Relaxed point defects in AgBaTeF (P4/nmm)

Each is one defect in a periodic cell, named by the atoms that it adds and removes. Nearby atoms may have rearranged, and its site needn't be the most stable one. Unless it was free, the lattice is the bulk crystal's, which may come from another functional.

Ag in place of one Te atom (Ag13Ba12F12Te11, charge -2, atomic moments summing to 0.4 μB), loosely relaxed in r2SCAN+rVV10:
48
Lattice="-4.5293 9.0586 0 -4.5293 0 -9.5411 -9.0586 -9.0586 0" pbc="T T T"
Ag -12.501 -1.151 -9.534
Ag -17.019 -1.084 -9.476
Ag -14.745 1.126 -9.471
Ag -12.418 3.391 -9.473
Ag -10.21 5.656 -9.488
Te -10.142 -1.139 -7.951
Te -5.692 3.373 -7.937
Te -10.204 -5.647 -7.737
Te -14.721 -1.143 -7.732
Te -5.572 -1.222 -7.598
Te -10.292 3.492 -7.583
Ba -7.934 1.115 -6.363
Ba -12.448 -3.383 -6.206
Ba -12.432 1.126 -6.204
Ba -12.484 -7.917 -6.081
Ba -7.899 5.609 -6.098
Ba -7.947 -3.364 -6.041
F -12.457 -5.596 -4.8
F -12.403 -1.123 -4.798
F -14.666 1.141 -4.819
F -10.175 1.096 -4.83
F -5.755 1.149 -4.843
F -7.931 3.306 -4.788
F -5.609 5.661 -4.775
F -7.887 7.879 -4.75
F -8.008 -5.702 -4.694
F -10.242 -3.418 -4.723
F -7.916 -1.064 -4.739
F -5.648 -3.346 -4.647
Ba -10.183 -1.119 -3.358
Ba -10.193 3.364 -3.416
Ba -5.587 -1.007 -3.271
Ba -5.651 3.352 -3.344
Ba -5.649 7.963 -3.334
Ba -10.294 -5.766 -3.227
Te -7.928 -3.395 -1.813
Te -12.37 1.14 -1.766
Ag -3.404 1.133 -1.844
Te -7.911 5.591 -1.77
Te -12.464 -3.33 -1.739
Te -8.014 1.132 -1.722
Ag -3.129 -1.057 -0.176
Ag -1.224 0.897 -0.22
Ag -5.575 1.381 -0.213
Ag -3.662 3.32 -0.166
Ag -5.66 -3.477 -0.055
Ag -7.885 -5.653 -0.005
Ag -10.172 -3.332 -0.031

Ag in place of one Te atom (Ag13Ba12F12Te11, charge -4, atomic moments summing to 0.5 μB), loosely relaxed in r2SCAN+rVV10:
48
Lattice="-4.5293 9.0586 0 -4.5293 0 -9.5411 -9.0586 -9.0586 0" pbc="T T T"
Ag -12.473 -5.664 -9.506
Ag -14.705 -3.426 -9.536
Ag -12.455 -1.174 -9.503
Ag -17.109 -1.064 -9.494
Ag -14.734 1.174 -9.456
Ag -12.428 3.384 -9.492
Ag -10.225 5.715 -9.508
Te -10.212 -1.224 -7.762
Te -14.749 -1.12 -7.762
Te -10.207 -5.64 -7.706
Te -5.587 3.441 -7.698
Te -10.274 3.48 -7.673
Te -5.6 -1.2 -7.604
Ba -7.956 1.122 -6.478
Ba -12.398 1.14 -6.27
Ba -7.925 -3.39 -6.068
Ba -12.474 -3.327 -6.133
Ba -7.916 5.584 -6.149
Ba -3.417 1.124 -5.915
F -14.551 1.136 -4.881
F -10.168 1.106 -4.852
F -5.874 1.14 -4.901
F -12.413 -5.507 -4.8
F -7.968 -1.082 -4.771
F -7.955 3.29 -4.81
F -7.879 7.76 -4.802
F -10.211 -3.391 -4.696
F -5.65 -3.423 -4.666
F -12.432 -1.056 -4.744
F -12.451 3.349 -4.716
F -5.653 5.702 -4.721
Ba -10.193 -1.101 -3.354
Ba -5.611 -1.034 -3.357
Ba -10.155 3.333 -3.387
Ba -5.635 3.318 -3.36
Ba -10.249 -5.759 -3.289
Ba -5.681 7.998 -3.298
Ag -3.402 1.125 -2.237
Te -7.92 -3.401 -1.797
Te -7.92 5.589 -1.765
Te -12.454 -3.339 -1.713
Te -8.018 1.107 -1.688
Te -12.343 1.15 -1.731
Ag -1.368 1.072 -0.38
Ag -5.402 1.197 -0.384
Ag -3.368 -0.817 -0.252
Ag -3.382 3.068 -0.252
Ag -5.645 -3.436 -0.033

Ag in place of one Ba atom (Ag13Ba11F12Te12, charge -1), loosely relaxed in r2SCAN+rVV10:
48
Lattice="-4.5293 9.0586 0 -4.5293 0 -9.5411 -9.0586 -9.0586 0" pbc="T T T"
Ag -10.234 -3.569 -9.482
Ag -14.721 -3.385 -9.459
Ag -12.541 -1.145 -9.472
Ag -7.795 -1.085 -9.488
Ag -7.856 3.389 -9.501
Ag -10.151 5.826 -9.49
Ag -12.599 3.34 -9.443
Ag -12.46 -7.929 -7.888
Te -10.175 -1.161 -7.84
Te -10.208 3.414 -7.831
Te -14.759 -1.093 -7.67
Te -5.583 -1.008 -7.653
Te -5.628 3.358 -7.703
Te -10.297 -5.774 -7.627
Ba -12.462 -3.394 -6.175
Ba -7.923 -3.395 -6.222
Ba -12.419 1.122 -6.183
Ba -7.947 1.145 -6.178
Ba -7.938 5.661 -6.189
F -10.154 -3.37 -4.802
F -5.7 -3.42 -4.789
F -12.409 -1.152 -4.767
F -7.951 -1.166 -4.79
F -12.408 3.424 -4.79
F -7.964 3.423 -4.766
F -5.674 5.659 -4.792
F -10.185 1.138 -4.747
F -12.467 -5.405 -4.613
F -14.434 1.114 -4.625
F -5.947 1.14 -4.604
F -7.929 7.654 -4.606
Ba -10.213 -5.695 -3.465
Ba -10.182 -1.146 -3.359
Ba -5.631 -1.115 -3.424
Ba -5.646 3.383 -3.412
Ba -5.688 7.938 -3.431
Ba -10.186 3.415 -3.345
Te -7.937 -3.381 -1.758
Te -3.402 1.133 -1.78
Te -12.437 -3.409 -1.745
Te -12.434 1.142 -1.746
Te -7.922 1.124 -1.748
Te -7.925 5.628 -1.647
Ag -1.199 1.175 -0.072
Ag -7.953 -5.581 -0.024
Ag -12.422 -1.215 -0.019
Ag -10.118 1.097 -0.037
Ag -5.648 1.137 -0.018

Ag in place of one Ba atom (Ag13Ba11F12Te12, charge -2, atomic moments summing to 0.5 μB), loosely relaxed in r2SCAN+rVV10:
48
Lattice="-4.5293 9.0586 0 -4.5293 0 -9.5411 -9.0586 -9.0586 0" pbc="T T T"
Ag -10.163 -3.485 -9.514
Ag -14.71 -3.374 -9.466
Ag -12.566 -1.204 -9.478
Ag -7.839 -1.183 -9.514
Ag -16.976 -1.116 -9.525
Ag -14.752 1.13 -9.522
Ag -12.564 3.421 -9.476
Ag -7.864 3.442 -9.505
Ag -10.217 5.735 -9.503
Te -10.192 -1.135 -7.826
Te -10.201 3.392 -7.804
Te -10.242 -5.686 -7.671
Te -14.757 -1.101 -7.676
Te -5.637 -1.106 -7.696
Te -5.64 3.378 -7.73
Ag -12.464 -7.919 -7.541
Ba -12.462 -3.399 -6.209
Ba -7.931 -3.393 -6.219
Ba -12.45 1.129 -6.203
Ba -7.922 1.13 -6.222
Ba -7.932 5.661 -6.208
F -10.166 -3.358 -4.789
F -12.401 -1.151 -4.786
F -7.955 -1.155 -4.785
F -10.176 1.124 -4.778
F -12.416 3.418 -4.797
F -7.948 3.4 -4.793
F -10.225 5.631 -4.795
F -5.67 5.648 -4.799
F -12.456 -5.374 -4.598
F -14.433 1.136 -4.615
F -5.982 1.128 -4.582
F -7.938 7.659 -4.62
Ba -5.69 7.946 -3.461
Ba -10.214 -5.682 -3.45
Ba -10.178 -1.142 -3.354
Ba -5.634 -1.113 -3.429
Ba -10.176 3.395 -3.377
Ba -5.631 3.364 -3.424
Te -7.913 -3.418 -1.777
Te -12.423 1.143 -1.81
Te -7.913 5.618 -1.779
Te -12.469 -3.35 -1.734
Te -7.952 1.12 -1.691
Te -3.365 1.127 -1.729
Ag -7.924 -5.655 -0.001
Ag -5.637 1.144 -0.025
Ag -1.083 1.128 -0.014

Ba in place of one F atom (Ag12Ba13F11Te12, charge +3), relaxed in r2SCAN+rVV10:
48
Lattice="-4.5293 9.0586 0 -4.5293 0 -9.5411 -9.0586 -9.0586 0" pbc="T T T"
Ag -12.286 -5.55 -9.527
Ag -10.084 -3.563 -9.46
Ag -14.581 -3.027 -9.527
Ag -12.488 -0.983 -9.452
Ag -5.884 1.051 -9.479
Ag -12.502 3.346 -9.484
Ag -16.918 -1.036 -9.412
Te -5.719 3.585 -7.982
Te -10.131 -1.267 -7.801
Te -5.794 -1.263 -7.827
Te -10.152 3.439 -7.767
Te -10.196 -5.776 -7.652
Te -14.721 -0.979 -7.611
Ba -3.857 1.172 -6.719
Ba -12.075 1.09 -6.601
Ba -7.949 1.12 -6.203
Ba -12.447 -3.428 -6.108
Ba -7.897 5.7 -6.108
Ba -8.015 -3.466 -6.019
F -5.683 1.154 -4.884
F -12.186 -5.96 -4.753
F -3.084 -0.77 -4.791
F -10.204 1.112 -4.817
F -7.921 3.377 -4.788
F -10.215 5.637 -4.784
Ba -10.271 -7.827 -4.722
F -8.308 -5.99 -4.68
F -7.993 -1.134 -4.736
F -12.812 -0.75 -4.687
F -5.601 5.601 -4.7
F -10.286 -3.364 -4.591
Ba -5.637 -1.099 -3.493
Ba -10.261 3.337 -3.437
Ba -5.63 3.318 -3.391
Ba -10.267 -1.044 -3.326
Ba -5.661 7.509 -2.908
Ba -10.156 -5.209 -2.693
Te -3.367 1.062 -1.873
Te -8.063 5.517 -1.857
Te -7.912 1.152 -1.772
Te -7.771 -3.226 -1.68
Te -12.595 1.165 -1.672
Te -12.505 -3.391 -1.446
Ag -3.481 -1.23 -0.116
Ag -10.188 1.153 -0.078
Ag -5.625 1.054 -0.045
Ag -3.52 3.143 -0.006
Ag -5.962 5.533 -0.013

Ba in place of one F atom (Ag12Ba13F11Te12, charge +2, atomic moments summing to 0.5 μB), loosely relaxed in r2SCAN+rVV10:
48
Lattice="-4.5293 9.0586 0 -4.5293 0 -9.5411 -9.0586 -9.0586 0" pbc="T T T"
Ag -12.263 -5.564 -9.521
Ag -10.062 -3.577 -9.451
Ag -14.563 -3.034 -9.498
Ag -12.49 -0.989 -9.454
Ag -5.9 1.036 -9.485
Ag -12.506 3.352 -9.483
Ag -16.871 -1.028 -9.388
Te -5.72 3.583 -7.993
Te -10.126 -1.254 -7.814
Te -5.787 -1.286 -7.838
Te -10.16 3.432 -7.758
Te -10.177 -5.767 -7.636
Te -14.681 -0.997 -7.566
Ba -3.872 1.171 -6.75
Ba -12.09 1.082 -6.552
Ba -7.93 1.118 -6.225
Ba -12.446 -3.426 -6.114
Ba -7.89 5.704 -6.113
Ba -8.02 -3.473 -6.018
F -5.701 1.152 -4.866
Ba -10.368 -7.804 -4.768
F -12.246 -5.886 -4.757
F -3.142 -0.832 -4.792
F -10.177 1.105 -4.803
F -7.923 3.373 -4.795
F -10.213 5.629 -4.787
F -8.262 -5.963 -4.671
F -7.995 -1.131 -4.737
F -12.745 -0.77 -4.665
F -5.599 5.608 -4.701
F -10.282 -3.35 -4.589
Ba -5.64 -1.102 -3.497
Ba -10.264 3.329 -3.425
Ba -5.629 3.328 -3.4
Ba -10.267 -1.045 -3.297
Ba -5.646 7.571 -2.939
Ba -10.155 -5.251 -2.713
Te -3.401 1.067 -1.872
Te -8.047 5.527 -1.884
Te -7.921 1.156 -1.768
Te -7.768 -3.241 -1.686
Te -12.602 1.161 -1.665
Te -12.493 -3.37 -1.465
Ag -3.469 -1.236 -0.128
Ag -10.226 1.142 -0.062
Ag -5.646 1.066 -0.038
Ag -3.526 3.159 -0.017
Ag -5.953 5.522 -0.031

Ba in place of one Te atom (Ag12Ba13F12Te11, charge +2), loosely relaxed in r2SCAN+rVV10:
48
Lattice="-4.5293 9.0586 0 -4.5293 0 -9.5411 -9.0586 -9.0586 0" pbc="T T T"
Ag -12.468 -5.719 -9.481
Ag -10.188 -3.483 -9.48
Ag -14.727 -3.368 -9.452
Ag -12.491 -1.031 -9.504
Ag -7.92 -0.676 -9.536
Ag -7.934 2.966 -9.513
Te -10.215 -1.134 -7.817
Te -5.653 -1.122 -7.776
Te -10.215 3.384 -7.822
Te -10.185 -5.735 -7.74
Te -14.713 -1.118 -7.724
Te -5.669 3.406 -7.717
Ba -12.47 -7.929 -6.449
Ba -7.925 -3.391 -6.335
Ba -12.414 -3.427 -6.227
Ba -12.424 1.113 -6.158
Ba -7.966 1.136 -6.209
Ba -7.978 5.682 -6.238
F -5.666 5.687 -4.853
F -10.151 -3.353 -4.82
F -12.383 -1.189 -4.779
F -7.986 -1.161 -4.828
F -12.377 3.415 -4.824
F -8.015 3.446 -4.805
F -10.236 5.614 -4.812
F -10.192 1.134 -4.731
F -10.406 -7.941 -4.457
F -12.465 -5.874 -4.481
F -3.39 -0.897 -4.458
F -5.449 1.151 -4.476
Ba -9.958 -5.481 -3.407
Ba -5.874 -1.32 -3.401
Ba -5.906 3.604 -3.379
Ba -14.497 -1.318 -3.324
Ba -10.169 -1.132 -3.327
Ba -10.203 3.393 -3.317
Ba -3.407 1.153 -2.843
Te -7.834 1.173 -1.77
Te -12.403 -3.644 -1.677
Te -12.513 1.094 -1.706
Te -7.956 5.905 -1.665
Te -7.933 -3.395 -1.62
Ag -5.494 1.125 -0.069
Ag -1.319 1.166 -0.068
Ag -12.42 -1.277 -0.004
Ag -10.146 1.099 -0.027
Ag -7.957 3.499 -0.036
Ag -5.643 5.672 -0.004

Ba in place of one Te atom (Ag12Ba13F12Te11, charge +4), relaxed in r2SCAN+rVV10:
48
Lattice="-4.5293 9.0586 0 -4.5293 0 -9.5411 -9.0586 -9.0586 0" pbc="T T T"
Ag -14.741 -3.287 -9.461
Ag -10.656 1.17 -9.484
Ag -5.193 1.147 -9.359
Ag -7.863 -1.442 -9.341
Ag -7.841 3.728 -9.305
Te -10.199 -1.074 -7.968
Te -10.193 3.388 -7.936
Te -5.624 -1.08 -7.788
Te -10.177 -5.759 -7.737
Te -14.792 -1.062 -7.697
Te -5.631 3.351 -7.746
Ba -12.4 -3.359 -6.403
Ba -7.934 -3.398 -6.354
Ba -12.416 1.127 -6.18
Ba -8.026 1.138 -6.234
Ba -7.978 5.684 -6.217
Ba -12.456 -7.918 -6.117
F -5.619 5.597 -4.983
F -10.179 -3.325 -4.948
F -12.351 -1.189 -4.912
F -7.994 -1.159 -4.912
F -12.37 3.433 -4.91
F -8.01 3.425 -4.867
F -10.244 5.629 -4.896
F -10.206 1.144 -4.784
F -10.513 -7.944 -4.222
F -3.395 -0.818 -4.222
F -12.446 -6.055 -4.149
F -5.271 1.106 -4.11
Ba -9.969 -5.437 -3.504
Ba -14.489 -1.365 -3.516
Ba -5.917 -1.333 -3.42
Ba -10.172 -1.156 -3.42
Ba -10.224 3.425 -3.398
Ba -5.87 3.555 -3.434
Ba -3.332 1.094 -2.257
Te -12.533 1.079 -1.897
Te -7.989 1.183 -1.9
Te -12.395 -3.539 -1.816
Te -7.947 5.813 -1.831
Te -7.962 -3.402 -1.614
Ag -12.378 -1.222 -0.064
Ag -10.268 1.106 -0.097
Ag -8.03 3.487 -0.086
Ag -5.611 5.722 -0.085
Ag -7.799 -5.733 -0.012
Ag -5.635 -3.545 -0.001
Ag -8.134 -1.033 -0.015

Ba in place of one Te atom (Ag12Ba13F12Te11, charge -2), relaxed in r2SCAN+rVV10:
48
Lattice="-4.5293 9.0586 0 -4.5293 0 -9.5411 -9.0586 -9.0586 0" pbc="T T T"
Ag -14.511 1.055 -9.48
Ag -12.34 3.271 -9.462
Ag -12.606 -5.526 -9.376
Ag -14.782 -3.401 -9.441
Ag -10.118 -3.338 -9.449
Ag -16.97 -1.281 -9.417
Ag -12.377 -1.034 -9.399
Te -5.724 -1.252 -7.809
Te -10.193 -5.671 -7.725
Te -10.171 3.377 -7.682
Te -14.691 -1.16 -7.637
Te -10.199 -1.173 -7.65
Te -5.746 3.513 -7.592
Ba -12.588 -7.962 -6.714
Ba -7.947 1.095 -6.322
Ba -7.917 -3.438 -6.196
Ba -12.452 1.143 -6.157
Ba -7.998 5.684 -6.062
Ba -12.415 -3.386 -6.033
F -7.946 -1.142 -4.786
F -10.199 1.127 -4.769
F -5.609 1.107 -4.754
F -8.039 3.304 -4.775
F -5.722 -3.492 -4.665
F -10.124 -3.386 -4.676
F -12.438 -1.059 -4.676
F -12.406 3.364 -4.693
F -5.666 5.8 -4.685
F -10.131 -7.901 -4.556
F -12.396 -5.669 -4.61
F -3.422 -1.08 -4.625
Ba -5.839 3.526 -3.392
Ba -5.804 -1.293 -3.286
Ba -10.163 -1.067 -3.336
Ba -9.978 -5.54 -3.18
Ba -3.378 1.157 -3.23
Ba -10.202 3.302 -3.241
Ba -5.484 7.87 -3.088
Te -12.358 -3.312 -1.815
Te -7.917 1.079 -1.772
Te -7.942 5.545 -1.723
Te -7.922 -3.351 -1.63
Te -12.39 1.158 -1.43
Ag -5.309 1.197 -0.695
Ag -1.646 1.231 -0.583
Ag -3.535 3.213 -0.576
Ag -3.511 -0.835 -0.518
Ag -5.578 5.488 -0.038

Ba in place of one Te atom (Ag12Ba13F12Te11, charge +3, atomic moments summing to 0.5 μB), loosely relaxed in r2SCAN+rVV10:
48
Lattice="-4.5293 9.0586 0 -4.5293 0 -9.5411 -9.0586 -9.0586 0" pbc="T T T"
Ag -12.428 -5.743 -9.495
Ag -10.182 -3.5 -9.5
Ag -14.738 -3.34 -9.452
Ag -12.54 -1.042 -9.506
Ag -7.903 -0.808 -9.471
Ag -5.757 1.169 -9.522
Ag -7.913 3.095 -9.48
Te -10.2 -1.11 -7.865
Te -10.198 3.386 -7.871
Te -5.654 -1.088 -7.783
Te -10.178 -5.728 -7.745
Te -14.734 -1.108 -7.711
Te -5.679 3.382 -7.747
Ba -12.465 -7.922 -6.38
Ba -12.408 -3.423 -6.29
Ba -7.926 -3.386 -6.349
Ba -12.42 1.122 -6.16
Ba -7.983 5.685 -6.248
Ba -7.968 1.143 -6.149
F -10.162 -3.335 -4.866
F -12.363 3.429 -4.853
F -5.651 5.637 -4.91
F -12.358 -1.2 -4.834
F -8.003 -1.166 -4.841
F -8.014 3.457 -4.804
F -10.236 5.614 -4.847
F -10.199 1.141 -4.724
F -10.427 -7.95 -4.418
F -12.467 -5.94 -4.41
F -3.39 -0.878 -4.422
F -5.41 1.139 -4.385
Ba -9.967 -5.468 -3.465
Ba -14.479 -1.352 -3.416
Ba -5.896 -1.331 -3.418
Ba -5.895 3.593 -3.377
Ba -10.177 -1.136 -3.332
Ba -10.208 3.404 -3.321
Ba -3.374 1.122 -2.709
Te -7.834 1.183 -1.751
Te -12.41 -3.656 -1.689
Te -12.579 1.076 -1.739
Te -7.946 5.936 -1.68
Te -7.937 -3.398 -1.61
Ag -12.412 -1.269 -0.012
Ag -10.197 1.101 -0.047
Ag -5.55 1.132 -0.025
Ag -7.977 3.516 -0.044
Ag -5.641 5.713 -0.011

Ba in place of one Te atom (Ag12Ba13F12Te11, charge +1, atomic moments summing to 0.5 μB), loosely relaxed in r2SCAN+rVV10:
48
Lattice="-4.5293 9.0586 0 -4.5293 0 -9.5411 -9.0586 -9.0586 0" pbc="T T T"
Ag -12.477 -5.719 -9.465
Ag -16.946 -1.277 -9.529
Ag -12.478 -1.017 -9.473
Ag -14.685 1.089 -9.499
Ag -10.164 5.637 -9.514
Ag -10.183 -3.464 -9.435
Ag -14.725 -3.36 -9.443
Te -10.226 -1.127 -7.793
Te -5.654 -1.117 -7.808
Te -10.222 3.361 -7.807
Te -10.18 -5.714 -7.719
Te -14.714 -1.143 -7.689
Te -5.68 3.406 -7.732
Ba -12.507 -7.939 -6.511
Ba -7.913 -3.382 -6.312
Ba -12.419 -3.452 -6.158
Ba -7.951 1.133 -6.22
Ba -7.986 5.696 -6.195
Ba -12.435 1.108 -6.136
F -10.133 -3.386 -4.781
F -5.708 -3.402 -4.774
F -7.966 -1.152 -4.81
F -12.384 3.423 -4.798
F -8.001 3.438 -4.787
F -5.676 5.681 -4.78
F -12.397 -1.193 -4.742
F -10.186 1.136 -4.747
F -10.295 -7.947 -4.536
F -12.455 -5.818 -4.543
F -3.392 -0.922 -4.494
F -5.521 1.157 -4.547
Ba -9.945 -5.523 -3.336
Ba -5.876 -1.264 -3.318
Ba -10.167 -1.139 -3.338
Ba -10.2 3.406 -3.323
Ba -5.919 3.563 -3.295
Ba -5.432 7.763 -3.243
Ba -3.38 1.179 -2.965
Te -7.985 1.176 -1.759
Te -12.401 -3.639 -1.678
Te -12.396 1.089 -1.693
Te -7.92 -3.384 -1.602
Te -7.965 5.879 -1.641
Ag -5.521 1.118 -0.311
Ag -1.303 1.176 -0.283
Ag -3.406 -0.615 -0.078
Ag -3.429 2.909 -0.044
Ag -7.942 3.475 -0.005

Ba in place of one Te atom (Ag12Ba13F12Te11, charge -1, atomic moments summing to 0.5 μB), relaxed in r2SCAN+rVV10:
48
Lattice="-4.5293 9.0586 0 -4.5293 0 -9.5411 -9.0586 -9.0586 0" pbc="T T T"
Ag -14.739 -3.374 -9.455
Ag -16.963 -1.298 -9.475
Ag -12.427 3.362 -9.486
Ag -12.554 -5.591 -9.406
Ag -10.129 -3.404 -9.431
Ag -12.402 -1.001 -9.433
Ag -14.528 1.104 -9.42
Te -5.727 -1.189 -7.871
Te -10.201 -5.678 -7.682
Te -14.705 -1.156 -7.659
Te -10.216 -1.165 -7.701
Te -10.19 3.357 -7.749
Te -5.739 3.479 -7.659
Ba -12.585 -7.966 -6.645
Ba -7.952 1.111 -6.3
Ba -7.92 -3.414 -6.235
Ba -12.428 -3.415 -6.052
Ba -12.445 1.122 -6.145
Ba -7.993 5.709 -6.111
F -7.951 -1.138 -4.802
F -10.187 1.129 -4.773
F -8.018 3.361 -4.795
F -10.126 -3.399 -4.701
F -5.719 -3.439 -4.721
F -12.426 -1.107 -4.682
F -5.6 1.127 -4.7
F -12.397 3.387 -4.739
F -5.681 5.764 -4.701
F -12.439 -5.733 -4.606
F -3.428 -1.018 -4.623
F -10.149 -7.937 -4.545
Ba -5.84 -1.264 -3.291
Ba -10.163 -1.106 -3.341
Ba -10.199 3.358 -3.298
Ba -5.872 3.529 -3.345
Ba -9.941 -5.556 -3.214
Ba -3.368 1.16 -3.153
Ba -5.446 7.838 -3.108
Te -12.379 -3.473 -1.767
Te -7.985 1.133 -1.787
Te -7.956 5.68 -1.71
Te -7.907 -3.357 -1.628
Te -12.314 1.128 -1.526
Ag -5.431 1.117 -0.606
Ag -1.462 1.239 -0.547
Ag -3.465 -0.724 -0.38
Ag -3.504 3.047 -0.38
Ag -5.599 5.516 -0.024

Ba in place of one Ag atom (Ag11Ba13F12Te12, charge +1), loosely relaxed in r2SCAN+rVV10:
48
Lattice="-4.5293 9.0586 0 -4.5293 0 -9.5411 -9.0586 -9.0586 0" pbc="T T T"
Ag -17.112 -1.309 -9.533
Ag -12.312 -1.273 -9.534
Ag -7.941 -1.121 -9.522
Ba -14.743 1.134 -9.494
Ag -10.117 1.138 -9.491
Ag -5.715 1.13 -9.508
Ag -7.927 3.391 -9.536
Ag -12.318 3.537 -9.517
Te -5.673 -1.143 -7.768
Te -5.671 3.386 -7.759
Te -10.189 -5.415 -7.67
Te -14.71 -1.37 -7.669
Te -10.189 -1.111 -7.726
Te -10.178 3.397 -7.739
Ba -7.911 1.132 -6.177
Ba -7.941 5.616 -6.158
Ba -12.496 -7.942 -6.148
Ba -12.464 -3.398 -6.083
Ba -7.897 -3.35 -6.146
Ba -12.44 1.148 -6.095
F -10.229 -7.93 -4.839
F -12.468 -5.696 -4.782
F -7.909 -5.64 -4.769
F -12.453 -1.115 -4.751
F -7.904 -1.111 -4.754
F -10.178 1.146 -4.758
F -5.646 1.123 -4.793
F -7.917 3.373 -4.761
F -10.18 5.664 -4.761
F -7.935 7.912 -4.803
F -10.173 -3.366 -4.74
F -5.687 5.624 -4.741
Ba -10.218 -5.657 -3.415
Ba -10.177 -1.136 -3.418
Ba -5.62 -1.138 -3.379
Ba -10.172 3.422 -3.414
Ba -5.641 3.385 -3.368
Ba -5.703 7.906 -3.405
Te -12.657 1.134 -1.921
Te -7.729 1.127 -1.865
Te -12.464 -3.415 -1.819
Te -7.922 -3.395 -1.829
Te -3.389 1.127 -1.776
Te -7.91 5.672 -1.788
Ag -10.223 -3.453 -0.1
Ag -5.633 -3.311 -0.08
Ag -8.075 -5.514 -0.009
Ag -5.652 5.642 -0.012

One Ag vacancy (Ag23Ba24F24Te24, charge -1), relaxed in r2SCAN+rVV10:
95
Lattice="9.0586 -4.5293 -9.5411 9.0586 4.5293 9.5411 4.5293 -9.0586 9.5411" pbc="T T T"
Ba 10.208 -3.39 -6.251
F 10.19 -5.648 -4.794
F 7.935 -3.391 -4.785
F 12.455 -3.399 -4.795
Ba 7.934 -5.653 -3.38
Ba 12.458 -5.659 -3.392
Te 10.196 -7.923 -1.791
Te 5.67 -3.407 -1.792
Te 10.194 -3.395 -1.783
Te 14.715 -3.39 -1.786
Ag 12.468 -12.456 -0.007
Ag 7.928 -7.919 -0.007
Ag 12.468 -7.927 0.002
Ag 10.189 -5.66 -0.009
Ag 14.722 -5.656 -0.008
Ag 3.399 -3.381 0.008
Ag 7.915 -3.382 0.001
Ag 12.457 -3.392 0.006
Ag 1.154 -1.112 -0.007
Ag 5.639 -1.108 -0.008
Ag 10.188 -1.127 -0.005
Ag 14.717 -1.128 -0.002
Te 3.398 -1.119 1.736
Te 12.438 -10.181 1.775
Te 7.926 -5.661 1.777
Te 12.449 -5.656 1.784
Te 16.988 -5.635 1.77
Te 7.94 -1.137 1.786
Te 12.452 -1.13 1.791
Te 16.97 -1.13 1.786
Ba 14.745 -7.936 3.32
Ba 5.645 -3.388 3.345
Ba 19.276 -3.384 3.335
Ba 5.643 1.139 3.293
Ba 10.189 -7.922 3.384
Ba 10.181 -3.399 3.376
Ba 14.722 -3.396 3.362
Ba 10.192 1.144 3.371
Ba 14.718 1.146 3.369
F 14.719 -10.193 4.745
F 12.482 -7.929 4.745
F 5.66 -1.116 4.746
F 10.177 -10.184 4.786
F 7.926 -7.926 4.789
F 16.987 -7.916 4.764
F 5.666 -5.654 4.774
F 10.177 -5.656 4.785
F 14.725 -5.665 4.757
F 19.252 -5.66 4.754
F 3.401 -3.417 4.78
F 7.917 -3.408 4.784
F 12.458 -3.404 4.771
F 16.994 -3.395 4.767
F 10.192 -1.128 4.766
F 14.716 -1.129 4.768
F 7.913 1.137 4.756
F 12.458 1.143 4.789
Ba 16.983 -10.194 6.144
Ba 7.926 -10.167 6.249
Ba 12.452 -10.174 6.182
Ba 3.407 -5.686 6.192
Ba 7.919 -5.679 6.241
Ba 12.449 -5.688 6.19
Ba 16.993 -5.662 6.166
Ba 7.918 -1.128 6.167
Ba 12.454 -1.132 6.186
Te 10.196 -3.388 7.747
Te 14.726 -3.4 7.741
Te 5.666 -7.93 7.792
Te 10.187 -7.926 7.788
Te 14.739 -7.93 7.759
Te 19.232 -7.931 7.759
Te 5.656 -3.379 7.758
Te 10.183 1.125 7.751
Ag 12.441 -7.926 9.534
Ag 5.688 -5.684 9.529
Ag 10.169 -5.68 9.524
Ag 14.718 -5.661 9.526
Ag 19.25 -5.662 9.527
Ag 12.451 -3.414 9.53
Ag 10.191 -1.132 9.526
Ag 14.717 -1.135 9.523
Ag 7.934 1.161 9.537
Ag 16.985 -7.926 9.556
Ag 7.932 -3.4 9.55
Te 7.93 -5.67 11.272
Te 12.473 -5.654 11.318
Te 16.986 -5.651 11.318
Te 12.462 -1.148 11.305
Ba 10.173 -3.405 12.866
Ba 14.72 -3.393 12.923
F 10.191 -5.661 14.291
F 14.735 -5.658 14.325
F 12.435 -3.4 14.292
Ba 12.461 -5.646 15.724
